Relaxed structures: Pnma Sb2S3(100) on P4/nmm LaCuOS(102)

1 cell of Sb2S3(100) on 1 of LaCuOS(102), with [010] along [010]; the film is strained by +3.4% and +3.3% in the plane and −2.2% along its normal. The learned potential PET-MAD placed the film on the substrate, for up to three pairs of terminations. DFT then relaxed up to 6 Å on each side of the interface, with the rest of the substrate held and the rest of the film rigid, and the same atoms of each slab alone.

The interface (14 Cu, 14 La, 14 O, 38 S and 16 Sb atoms), relaxed in r2SCAN+rVV10:
96
Lattice="3.9645 0 0 0 11.5979 0 0 0 56" pbc="T T F"
O 0 1.165 7.215
Cu 0.004 7.125 7.795
S 0.002 9.42 7.814
La 3.963 3.402 7.898
La 1.979 0.236 8
S 1.986 5.981 8.073
O 1.982 2.492 8.681
Cu 1.983 8.502 8.798
O 0 3.828 10.143
Cu 0.002 9.699 10.161
S 0.006 0.429 10.662
La 3.962 6.136 10.739
La 1.981 2.91 11.04
S 1.986 8.666 11.135
O 1.982 5.188 11.588
Cu 1.984 11.006 11.563
Cu 0 0.756 13.031
O 0 6.555 13.031
S 0 3.095 13.557
La 0 8.835 13.613
La 1.982 5.631 13.897
S 1.982 11.371 13.953
Cu 1.982 2.112 14.478
O 1.982 7.911 14.478
Cu 0 3.467 15.925
O 0 9.266 15.925
S 0 5.806 16.45
La 0 11.545 16.506
S 1.982 2.483 16.846
La 1.982 8.342 16.79
Cu 1.982 4.822 17.371
O 1.982 10.621 17.371
O 0 0.378 18.818
Cu 0 6.177 18.818
S 0 8.516 19.343
La 0 2.657 19.399
S 1.982 5.194 19.739
La 1.982 11.052 19.683
O 1.982 1.733 20.265
Cu 1.982 7.532 20.265
O 0 3.145 21.681
Cu 3.964 8.844 21.737
S 0 11.178 22.194
La 3.964 5.386 22.343
La 1.982 2.18 22.547
S 1.982 7.871 22.693
O 1.982 4.472 23.227
Cu 1.982 10.185 23.209
Cu 3.963 11.396 24.532
O 3.964 5.786 24.728
S 3.963 2.243 24.944
La 0 8.021 25.394
La 1.982 4.864 25.534
Cu 1.98 1.176 25.558
S 1.981 10.49 25.585
O 1.982 7.151 26.194
S 1.978 2.414 27.765
Sb 3.96 0.66 28.205
S 3.961 5.238 28.392
S 1.977 10.494 29.218
Sb 1.977 4.14 29.629
Sb 3.962 8.161 30.027
S 3.959 1.518 30.545
S 1.979 6.857 31.018
Sb 1.968 11.413 31.511
S 3.959 9.59 32.054
S 1.984 3.917 33.136
Sb 0.006 5.653 33.763
S 0 1.087 34.049
S 1.988 7.43 34.799
Sb 1.983 2.334 35.082
Sb 0.007 9.809 35.744
S 0.001 4.701 36.022
S 1.991 11.037 36.784
Sb 1.988 6.485 37.064
S 0.002 8.218 37.687
S 1.983 2.42 38.73
Sb 3.958 0.686 39.353
S 0.004 5.257 39.642
S 1.98 10.51 40.391
Sb 1.986 4.01 40.671
Sb 3.96 8.139 41.337
S 0.002 1.638 41.614
S 1.976 6.906 42.375
Sb 1.978 11.456 42.65
S 0 9.721 43.282
S 1.98 3.86 44.316
Sb 3.957 5.622 44.946
S 3.962 1.06 45.31
S 1.986 7.36 45.939
Sb 1.98 2.359 46.3
Sb 3.963 9.955 46.997
S 3.961 4.654 47.192
S 1.98 11.066 48.117
Sb 1.98 6.527 48.218
S 3.963 8.194 48.849

The strained slab of Pnma Sb2S3(100) alone (24 S and 16 Sb atoms), relaxed in r2SCAN+rVV10:
40
Lattice="3.9645 0 0 0 11.5979 0 0 0 34.56" pbc="T T F"
S 1.966 2.402 6.643
Sb 3.946 0.727 7.28
S 3.947 5.268 7.403
S 1.962 10.471 8.296
Sb 1.963 4.131 8.514
Sb 3.953 8.116 9.191
S 3.947 1.561 9.56
S 1.971 6.83 10.191
Sb 1.931 11.408 10.555
S 3.945 9.63 11.17
S 1.983 3.902 12.208
Sb 0.005 5.638 12.835
S 3.964 1.073 13.121
S 1.987 7.415 13.871
Sb 1.982 2.319 14.154
Sb 0.006 9.794 14.816
S 0.001 4.686 15.095
S 1.99 11.022 15.857
Sb 1.987 6.47 16.137
S 0.001 8.203 16.759
S 1.982 2.405 17.802
Sb 3.957 0.671 18.425
S 0.003 5.242 18.714
S 1.979 10.495 19.463
Sb 1.985 3.995 19.743
Sb 3.959 8.124 20.409
S 0.001 1.623 20.686
S 1.975 6.891 21.448
Sb 1.978 11.442 21.722
S 3.964 9.706 22.355
S 1.979 3.845 23.388
Sb 3.956 5.607 24.018
S 3.961 1.045 24.382
S 1.985 7.345 25.011
Sb 1.979 2.344 25.372
Sb 3.962 9.941 26.07
S 3.96 4.639 26.264
S 1.979 11.051 27.189
Sb 1.98 6.512 27.291
S 3.962 8.179 27.922
